Relaxed surfaces of TiIr3 (Pm-3m)

Miller indices refer to the conventional cell with roughly a = 3.8 Å. A slab's termination, or an adsorbate's site, needn't be the most stable one. Unless it was free, the lattice is the bulk crystal's, which may come from another functional.

A (221) slab (48 Ir and 16 Ti atoms), relaxed in r2SCAN:
64
Lattice="5.4459 0 0 0 16.3378 0 0 0 24.969" pbc="T T F"
Ir 0 15.346 7.501
Ti 2.723 15.354 7.535
Ir 1.406 4.933 8.126
Ir 4.04 4.933 8.126
Ir 1.336 13.166 8.066
Ir 4.11 13.166 8.066
Ir 0 2.707 8.722
Ti 0 10.89 8.737
Ir 2.723 10.899 8.701
Ti 2.723 2.747 8.751
Ir 1.364 0.498 9.206
Ir 4.082 0.498 9.206
Ir 1.383 8.668 9.317
Ir 4.063 8.668 9.317
Ir 0 6.393 9.87
Ti 2.723 6.355 9.932
Ti 0 14.517 9.901
Ir 2.723 14.538 9.916
Ir 1.362 4.079 10.583
Ir 4.084 4.079 10.583
Ir 1.355 12.24 10.581
Ir 4.091 12.24 10.581
Ti 0 1.812 11.22
Ir 2.723 1.809 11.199
Ir 0 9.99 11.19
Ti 2.723 9.964 11.156
Ir 1.364 7.706 11.84
Ir 4.082 7.706 11.84
Ir 1.366 15.88 11.838
Ir 4.08 15.88 11.838
Ti 0 5.468 12.451
Ir 2.723 5.45 12.483
Ir 0 13.61 12.486
Ti 2.723 13.593 12.518
Ir 1.357 3.181 13.131
Ir 4.089 3.181 13.131
Ir 1.359 11.354 13.129
Ir 4.087 11.354 13.129
Ti 2.723 0.911 13.749
Ir 0 0.914 13.77
Ti 0 9.096 13.813
Ir 2.723 9.071 13.779
Ir 1.368 6.821 14.388
Ir 4.078 6.821 14.388
Ir 1.361 14.981 14.386
Ir 4.085 14.981 14.386
Ti 0 12.706 15.037
Ir 0 4.522 15.053
Ti 2.723 4.544 15.068
Ir 2.723 12.668 15.099
Ir 1.34 10.392 15.652
Ir 4.106 10.392 15.652
Ir 1.359 2.225 15.763
Ir 4.087 2.225 15.763
Ir 2.723 0.016 16.247
Ti 2.723 8.17 16.232
Ti 0 16.314 16.218
Ir 0 8.162 16.268
Ir 1.317 14.127 16.843
Ir 4.129 14.127 16.843
Ir 1.387 5.895 16.903
Ir 4.059 5.895 16.903
Ti 0 3.707 17.434
Ir 2.723 3.715 17.468
